Relaxed structures from a DFT study of S on As's site at the As core of the 90° Shockley partial in GaAs (F-43m)

They can include metastable forms and reference structures, such as a clean host or a free molecule. Learned potentials proposed many of the starting structures, and made any amorphous part.

The defect in the dipole's cell (As287Ga288S, charge +1), relaxed in r2SCAN:
576
Lattice="19.6274 -19.6999 0.0151 21.968 19.6999 -0.0305 0 0 16.0337" pbc="T T T"
As 20.436 -16.827 0.023
Ga 22.723 -15.993 0.02
As 15.679 -13.537 0.024
As 22.619 -13.54 0.012
Ga 17.996 -12.711 0.021
As 10.982 -10.268 0.027
As 17.965 -10.25 0.013
Ga 13.312 -9.426 0.005
Ga 20.283 -9.433 0.007
As 20.317 -6.973 0.003
Ga 29.465 -6.242 0.003
Ga 8.6 -6.134 0.021
Ga 15.698 -6.145 0.003
As 8.51 -3.67 0.025
As 15.822 -3.685 -0.002
As 36.191 -3.729 0.046
Ga 3.816 -2.877 0.021
Ga 18.182 -2.868 -0.001
As 18.52 -0.421 -0.004
As 38.154 -0.427 0.017
Ga 1.122 0.419 0.026
As 35.449 2.821 0.024
As 21.142 2.876 -0.012
As 14.354 3.006 -0.007
Ga 37.753 3.703 0.01
Ga 16.643 3.764 -0.008
As 30.612 6.076 0.019
As 16.709 6.199 0
As 23.586 6.161 -0.01
Ga 32.947 6.937 0.01
Ga 19.005 7.005 -0.008
Ga 25.92 6.965 -0.006
As 25.952 9.429 -0.003
As 19.021 9.451 0
Ga 14.424 10.236 0.018
Ga 28.279 10.242 0.009
Ga 21.322 10.27 -0.008
As 21.281 12.724 -0.005
As 28.252 12.712 -0.002
Ga 16.666 13.526 0.012
Ga 23.586 13.54 -0.008
As 23.478 15.997 -0.011
Ga 18.83 16.82 0.004
Ga 31.754 -3.002 0.111
S 31.628 -0.674 0.149
As 3.475 -0.421 0.072
Ga 7.9 0.423 0.076
Ga 35.79 0.353 0.134
Ga 30.598 3.584 0.057
As 14.389 12.677 0.054
Ga 13.896 0.623 0.245
Ga 11.626 0.621 1.331
As 12.233 -3.578 1.865
As 28.78 -0.492 1.944
Ga 24.33 0.421 1.917
As 10.968 2.939 1.904
Ga 8.704 7.022 1.949
As 16.987 -16.821 2.034
Ga 19.284 -15.985 2.029
As 19.17 -13.533 2.021
As 26.046 -13.5 1.992
Ga 14.474 -12.749 2.03
Ga 21.471 -12.712 2.014
As 14.467 -10.265 2.017
As 21.434 -10.258 2.009
As 28.309 -10.249 1.985
Ga 30.62 -9.488 1.995
Ga 9.818 -9.409 2.034
Ga 16.799 -9.435 2.019
Ga 23.734 -9.433 2.006
As 30.606 -7.063 1.992
As 16.836 -6.965 2.021
As 23.757 -6.982 2.001
As 9.828 -6.913 2.021
Ga 19.172 -6.152 2.01
Ga 26.061 -6.178 1.993
Ga 12.174 -6.068 1.952
As 5.027 -3.681 2.033
As 19.298 -3.69 2.013
As 26.147 -3.725 1.986
Ga 21.638 -2.857 1.994
Ga 28.452 -2.942 1.988
Ga 14.67 -2.821 1.982
As 21.966 -0.409 1.975
Ga 17.482 0.433 2.017
Ga 39.295 0.424 1.997
As 4.24 2.874 2.009
As 17.714 2.884 1.998
As 24.64 2.868 1.974
Ga 34.211 3.557 2.034
Ga 20.024 3.711 1.993
Ga 27.021 3.652 1.98
Ga 6.491 3.764 1.968
Ga 13.214 3.831 1.974
As 27.094 6.124 1.99
As 34.11 6.061 2.01
As 13.27 6.248 1.999
As 20.128 6.165 1.996
Ga 29.447 6.915 2.03
Ga 15.575 7.005 2.003
Ga 22.44 6.99 1.994
As 15.577 9.441 2.014
As 22.473 9.447 1.998
As 29.468 9.409 2.012
Ga 17.869 10.262 2.003
Ga 24.79 10.265 1.998
As 17.827 12.708 2.006
As 24.763 12.727 1.999
Ga 20.116 13.535 2
Ga 27.082 13.554 2.004
As 20.006 15.985 1.997
Ga 22.289 16.813 1.991
As 21.993 19.272 1.993
Ga 32.868 -6.19 2.068
As 32.852 -3.741 2.14
Ga 7.346 -2.813 2.067
Ga 35.101 -2.8 2.052
As 15.179 -0.402 2.061
As 34.543 -0.436 2.07
Ga 4.643 0.429 2.069
As 31.764 2.709 2.071
As 7.032 -0.355 2.207
Ga 31.12 0.319 2.257
As 11.756 -0.368 3.667
Ga 11.171 -2.768 3.921
Ga 27.649 0.383 3.891
Ga 35.881 0.377 3.887
Ga 9.86 3.815 3.936
As 9.848 6.242 3.946
As 20.441 -16.823 4.034
Ga 22.727 -15.988 4.027
As 15.69 -13.535 4.028
As 22.618 -13.54 4.019
Ga 18.005 -12.711 4.024
Ga 24.907 -12.715 4.01
As 10.982 -10.276 4.032
As 17.973 -10.253 4.019
As 24.864 -10.272 4.007
Ga 27.159 -9.472 3.993
Ga 13.302 -9.399 4.012
Ga 20.288 -9.435 4.014
As 20.322 -6.978 4.01
As 27.156 -7.042 3.996
As 13.321 -6.907 3.99
Ga 29.465 -6.326 3.996
Ga 22.634 -6.151 4.004
Ga 15.676 -6.115 4.021
Ga 8.672 -6.026 4.031
As 29.465 -3.917 3.974
As 22.749 -3.696 3.997
As 36.233 -3.735 4.017
As 15.77 -3.645 4.03
As 8.694 -3.512 4.035
Ga 3.791 -2.889 4.028
Ga 25.066 -2.878 3.987
Ga 18.152 -2.849 4.012
As 3.463 -0.43 4.029
As 25.341 -0.427 3.962
As 38.224 -0.422 4.01
Ga 1.137 0.425 4.016
Ga 20.858 0.429 4.004
As 28.158 2.806 4.003
As 35.464 2.832 4.031
As 14.291 2.887 3.961
As 21.151 2.878 3.993
As 7.576 2.994 3.993
Ga 16.588 3.705 3.997
Ga 23.49 3.703 3.981
Ga 37.766 3.708 4.004
As 30.613 6.044 4.048
As 16.682 6.157 4.004
As 23.597 6.165 3.991
Ga 32.946 6.926 4.013
Ga 12.141 7.033 4
Ga 18.985 6.978 3.999
Ga 25.931 6.978 3.989
As 19.01 9.429 4.002
As 25.971 9.45 3.997
As 12.13 9.457 4.001
Ga 14.431 10.245 4.014
Ga 21.311 10.256 4.002
Ga 28.305 10.281 4.006
As 14.406 12.68 4.03
As 21.273 12.711 4.003
As 28.307 12.77 4.001
Ga 16.684 13.522 4.011
Ga 23.576 13.529 4.002
As 23.461 15.985 3.999
Ga 18.864 16.822 4.006
As 18.501 -0.402 4.059
Ga 14.059 0.422 4.055
Ga 30.602 3.535 4.083
Ga 31.68 -3.028 4.18
Ga 8.055 0.609 4.269
As 31.216 -0.632 4.674
Ga 10.322 0.612 5.353
As 28.904 -0.618 5.728
As 34.879 -0.454 5.946
As 10.947 2.932 5.916
As 16.979 -16.82 6.046
Ga 19.281 -15.988 6.041
As 19.167 -13.534 6.032
As 26.045 -13.499 6.026
Ga 14.512 -12.706 6.028
Ga 21.47 -12.715 6.026
As 21.432 -10.26 6.02
As 28.31 -10.252 5.998
As 14.485 -10.236 6.014
Ga 30.613 -9.47 6.022
Ga 9.818 -9.411 6.032
Ga 16.813 -9.424 6.02
Ga 23.733 -9.436 6.009
As 16.848 -6.962 6.013
As 23.755 -6.987 6.008
As 30.609 -7.044 6.022
As 9.827 -6.916 6.033
Ga 26.062 -6.195 6.001
Ga 12.171 -6.066 6.012
Ga 19.18 -6.149 6.012
As 5.005 -3.707 6.024
As 19.303 -3.692 6.006
As 26.136 -3.748 5.994
As 12.224 -3.572 6.008
Ga 28.442 -3.014 5.957
Ga 21.64 -2.861 6.001
Ga 35.103 -2.917 6.017
Ga 7.315 -2.835 6.021
As 21.961 -0.413 6.003
Ga 24.285 0.439 5.975
Ga 39.329 0.431 6.002
As 4.235 2.885 6.019
As 17.696 2.877 6.005
As 24.621 2.881 5.992
Ga 13.237 3.735 5.971
Ga 20.017 3.7 5.996
Ga 26.987 3.69 5.976
Ga 34.266 3.679 6.036
Ga 6.5 3.764 6.024
As 34.162 6.144 6.019
As 13.259 6.178 5.988
As 20.123 6.158 6.003
As 27.081 6.151 5.999
Ga 29.434 6.939 6.023
Ga 8.709 7.013 5.966
Ga 15.555 6.987 6.005
Ga 22.439 6.979 5.997
As 15.569 9.43 6.015
As 22.47 9.438 6.004
As 29.462 9.424 6.012
Ga 17.868 10.242 6.006
Ga 24.788 10.251 6.002
As 17.834 12.686 6.004
As 24.754 12.713 6.004
Ga 20.12 13.53 6.01
Ga 27.072 13.532 6.001
As 20.018 15.984 6.01
Ga 22.3 16.819 6.01
As 22.036 19.283 6.012
Ga 32.905 -6.265 6.067
As 32.882 -3.836 6.12
Ga 14.634 -2.791 6.056
As 6.782 -0.414 6.105
Ga 4.488 0.432 6.055
Ga 17.327 0.433 6.062
As 31.935 2.801 6.12
As 14.93 -0.338 6.193
Ga 32.624 0.422 6.383
As 10.19 -0.398 7.675
Ga 27.885 0.414 7.84
Ga 10.825 -2.795 7.923
As 25.487 -0.419 7.91
Ga 35.945 0.379 7.944
Ga 9.873 3.782 7.933
As 20.443 -16.823 8.047
Ga 22.729 -15.988 8.041
As 15.683 -13.532 8.039
As 22.626 -13.534 8.03
Ga 18 -12.708 8.037
Ga 24.906 -12.673 8.019
As 10.982 -10.262 8.042
As 17.968 -10.248 8.029
As 24.878 -10.232 8.015
Ga 13.312 -9.423 8.021
Ga 20.286 -9.43 8.023
Ga 27.182 -9.432 8.002
As 20.319 -6.971 8.02
As 27.201 -6.987 8.006
As 13.35 -6.947 7.997
Ga 29.507 -6.198 8.018
Ga 8.599 -6.133 8.037
Ga 15.697 -6.144 8.02
Ga 22.637 -6.149 8.012
As 36.232 -3.784 8.013
As 8.508 -3.669 8.041
As 15.82 -3.684 8.015
As 22.757 -3.689 8.005
As 29.566 -3.744 8.002
Ga 3.819 -2.879 8.044
Ga 18.179 -2.867 8.015
Ga 25.079 -2.861 7.988
As 18.516 -0.419 8.013
As 38.252 -0.435 8.011
Ga 20.842 0.433 7.993
As 35.457 2.821 8.039
As 7.627 2.889 8.007
As 21.141 2.879 8.004
As 28.19 2.851 7.957
As 14.355 3.006 8.008
Ga 23.478 3.71 7.995
Ga 37.764 3.71 8.026
Ga 16.642 3.768 8.006
As 30.608 6.092 8.03
As 9.841 6.211 7.964
As 16.706 6.203 8.011
As 23.585 6.164 8.006
Ga 32.945 6.946 8.018
Ga 12.14 6.99 7.99
Ga 19.005 7.005 8.008
Ga 25.919 6.969 8.007
As 12.134 9.417 7.995
As 25.95 9.431 8.012
As 19.02 9.451 8.015
Ga 14.432 10.218 8.028
Ga 28.28 10.24 8.02
Ga 21.322 10.267 8.011
As 21.282 12.72 8.016
As 28.251 12.711 8.013
Ga 16.691 13.478 8.009
Ga 23.587 13.537 8.013
As 23.482 15.994 8.015
Ga 18.857 16.8 8.015
As 3.488 -0.422 8.104
Ga 1.145 0.423 8.07
Ga 7.898 0.421 8.093
Ga 30.602 3.606 8.062
As 14.405 12.652 8.061
Ga 31.881 -3.013 8.179
Ga 13.896 0.623 8.262
As 32.449 -0.628 8.678
Ga 11.627 0.62 9.345
As 34.705 -0.609 9.811
As 12.233 -3.576 9.882
As 28.755 -0.476 9.904
Ga 24.32 0.428 9.929
As 10.969 2.937 9.92
Ga 19.289 -15.984 10.05
As 19.17 -13.532 10.039
As 26.044 -13.502 10.009
Ga 14.47 -12.751 10.042
Ga 21.472 -12.71 10.031
As 14.465 -10.266 10.033
As 21.436 -10.256 10.025
As 28.305 -10.256 10.002
Ga 30.615 -9.505 10.009
Ga 9.818 -9.406 10.049
Ga 16.797 -9.436 10.035
Ga 23.737 -9.43 10.021
As 30.603 -7.083 10.008
As 16.835 -6.966 10.037
As 23.762 -6.979 10.015
As 9.828 -6.911 10.037
Ga 19.171 -6.152 10.025
Ga 26.068 -6.172 10.004
Ga 12.174 -6.066 9.969
As 19.296 -3.69 10.027
As 26.156 -3.717 9.994
Ga 35.108 -3.025 10.031
Ga 21.634 -2.856 10.006
Ga 28.463 -2.935 9.995
Ga 14.67 -2.82 10
As 21.96 -0.407 9.988
Ga 17.482 0.436 10.035
Ga 39.279 0.429 10.034
As 4.242 2.872 10.03
As 17.713 2.888 10.014
As 24.637 2.873 9.989
Ga 34.161 3.561 10.03
Ga 20.024 3.713 10.012
Ga 27.016 3.66 9.993
Ga 6.492 3.762 9.985
Ga 13.215 3.829 9.99
As 27.092 6.131 10.006
As 34.103 6.065 10.019
As 13.271 6.244 10.015
As 20.126 6.167 10.015
Ga 29.443 6.925 10.044
Ga 8.702 7.016 9.965
Ga 15.576 6.999 10.021
Ga 22.44 6.989 10.013
As 15.578 9.433 10.034
As 22.472 9.447 10.018
As 29.466 9.416 10.027
Ga 17.871 10.254 10.024
Ga 24.79 10.263 10.018
As 17.827 12.7 10.03
As 24.762 12.725 10.02
Ga 20.117 13.528 10.022
Ga 27.082 13.55 10.022
As 20.006 15.981 10.023
Ga 22.288 16.812 10.016
As 21.979 19.272 10.027
As 16.988 -16.819 10.053
Ga 32.89 -6.306 10.107
As 5.028 -3.684 10.055
Ga 7.347 -2.814 10.087
As 15.179 -0.4 10.079
Ga 4.647 0.427 10.098
As 31.707 2.765 10.118
As 32.858 -3.882 10.201
As 7.035 -0.356 10.227
Ga 31.008 0.39 10.352
As 11.755 -0.367 11.684
Ga 11.171 -2.768 11.939
Ga 27.64 0.391 11.884
Ga 22.727 -15.989 12.046
As 15.674 -13.548 12.044
As 22.615 -13.542 12.036
Ga 17.994 -12.721 12.04
Ga 24.904 -12.718 12.027
As 10.982 -10.274 12.048
As 17.966 -10.261 12.035
As 24.86 -10.275 12.023
Ga 27.155 -9.478 12.01
Ga 13.302 -9.399 12.029
Ga 20.283 -9.441 12.029
As 20.319 -6.982 12.024
As 27.148 -7.047 12.009
As 13.321 -6.906 12.006
Ga 29.458 -6.339 12.009
Ga 22.631 -6.154 12.016
Ga 15.676 -6.115 12.038
Ga 8.673 -6.028 12.049
As 29.447 -3.929 11.984
As 22.745 -3.698 12.007
As 15.771 -3.645 12.046
Ga 3.789 -2.89 12.048
Ga 25.061 -2.877 11.993
Ga 18.153 -2.848 12.029
As 25.334 -0.425 11.97
As 38.071 -0.43 11.977
Ga 1.118 0.42 12.048
Ga 20.863 0.429 12.024
Ga 35.677 0.404 11.993
As 28.149 2.815 12.019
As 14.291 2.888 11.978
As 21.152 2.878 12.011
As 35.414 2.85 12.031
As 7.578 2.991 12.01
Ga 16.589 3.705 12.016
Ga 23.492 3.702 12
Ga 37.752 3.692 12.016
Ga 9.861 3.812 11.952
As 9.847 6.238 11.962
As 16.682 6.157 12.025
As 23.598 6.163 12.01
Ga 32.942 6.93 12.03
Ga 12.139 7.025 12.017
Ga 18.984 6.98 12.021
Ga 25.933 6.976 12.011
As 12.128 9.447 12.017
As 19.007 9.433 12.028
As 25.972 9.447 12.016
Ga 14.436 10.21 12.047
Ga 21.31 10.256 12.023
Ga 28.305 10.281 12.025
As 21.269 12.712 12.028
As 28.309 12.769 12.02
Ga 16.68 13.501 12.043
Ga 23.574 13.528 12.022
As 23.457 15.985 12.023
Ga 18.842 16.817 12.021
As 20.441 -16.826 12.053
As 36.219 -3.751 12.07
As 8.696 -3.514 12.053
As 3.451 -0.431 12.053
As 18.504 -0.401 12.076
Ga 14.058 0.423 12.073
Ga 30.574 3.589 12.123
As 30.6 6.079 12.077
As 14.413 12.637 12.084
Ga 31.661 -3.054 12.179
Ga 8.059 0.607 12.287
As 31.126 -0.653 12.611
Ga 10.327 0.613 13.375
As 28.857 -0.635 13.728
As 10.948 2.934 13.934
As 19.156 -13.542 14.048
As 26.043 -13.502 14.043
Ga 14.504 -12.714 14.049
Ga 21.461 -12.723 14.042
As 21.424 -10.267 14.036
As 28.305 -10.258 14.014
As 14.481 -10.243 14.03
Ga 30.608 -9.48 14.036
Ga 16.81 -9.428 14.037
Ga 23.725 -9.444 14.025
As 30.592 -7.055 14.039
As 16.848 -6.966 14.029
As 23.743 -6.995 14.022
Ga 19.18 -6.152 14.027
Ga 26.048 -6.204 14.014
Ga 12.172 -6.067 14.03
As 26.109 -3.758 14.004
As 5.007 -3.708 14.041
As 19.305 -3.693 14.021
As 12.225 -3.572 14.025
Ga 28.412 -3.038 13.968
Ga 21.643 -2.863 14.017
Ga 7.317 -2.837 14.038
As 21.971 -0.415 14.022
Ga 24.299 0.433 14.001
Ga 39.205 0.415 14.016
As 4.237 2.883 14.035
As 17.697 2.875 14.023
As 24.621 2.877 14.013
Ga 13.238 3.735 13.989
Ga 20.019 3.698 14.014
Ga 26.985 3.681 14.004
Ga 6.501 3.762 14.041
As 27.082 6.145 14.022
As 34.152 6.136 14.036
As 13.259 6.178 14.007
As 20.124 6.156 14.021
Ga 8.707 7.009 13.982
Ga 15.557 6.981 14.031
Ga 22.44 6.978 14.015
As 22.471 9.436 14.022
As 29.461 9.431 14.037
Ga 24.789 10.25 14.021
Ga 17.863 10.252 14.034
As 17.822 12.701 14.047
As 24.756 12.711 14.021
Ga 20.109 13.54 14.03
Ga 27.073 13.531 14.018
As 19.997 15.997 14.032
Ga 22.282 16.825 14.025
As 21.956 19.283 14.015
As 16.959 -16.826 14.058
Ga 19.268 -15.998 14.053
Ga 9.82 -9.413 14.052
As 9.829 -6.917 14.05
Ga 32.882 -6.266 14.093
As 32.842 -3.831 14.137
Ga 35.064 -2.919 14.067
Ga 14.636 -2.791 14.074
As 34.772 -0.463 14.072
As 6.786 -0.415 14.122
Ga 4.49 0.431 14.068
Ga 17.329 0.432 14.08
As 31.907 2.787 14.134
Ga 34.234 3.67 14.072
Ga 29.429 6.95 14.057
As 15.571 9.422 14.051
As 14.931 -0.337 14.21
Ga 32.489 0.378 14.316
As 10.191 -0.399 15.695
Ga 10.827 -2.797 15.94
As 25.504 -0.427 15.938
Ga 27.921 0.383 15.889
Ga 24.899 -12.683 16.035
As 24.865 -10.245 16.032
Ga 27.167 -9.451 16.018
As 27.167 -7.014 16.022
As 13.351 -6.949 16.014
Ga 22.634 -6.151 16.03
As 29.486 -3.811 16.013
As 22.754 -3.692 16.024
Ga 25.077 -2.865 16.011
Ga 20.849 0.428 16.011
As 28.192 2.83 15.982
As 7.629 2.89 16.024
Ga 23.479 3.706 16.016
Ga 9.874 3.784 15.951
As 9.841 6.214 15.982
Ga 12.14 6.995 16.009
As 12.132 9.423 16.014
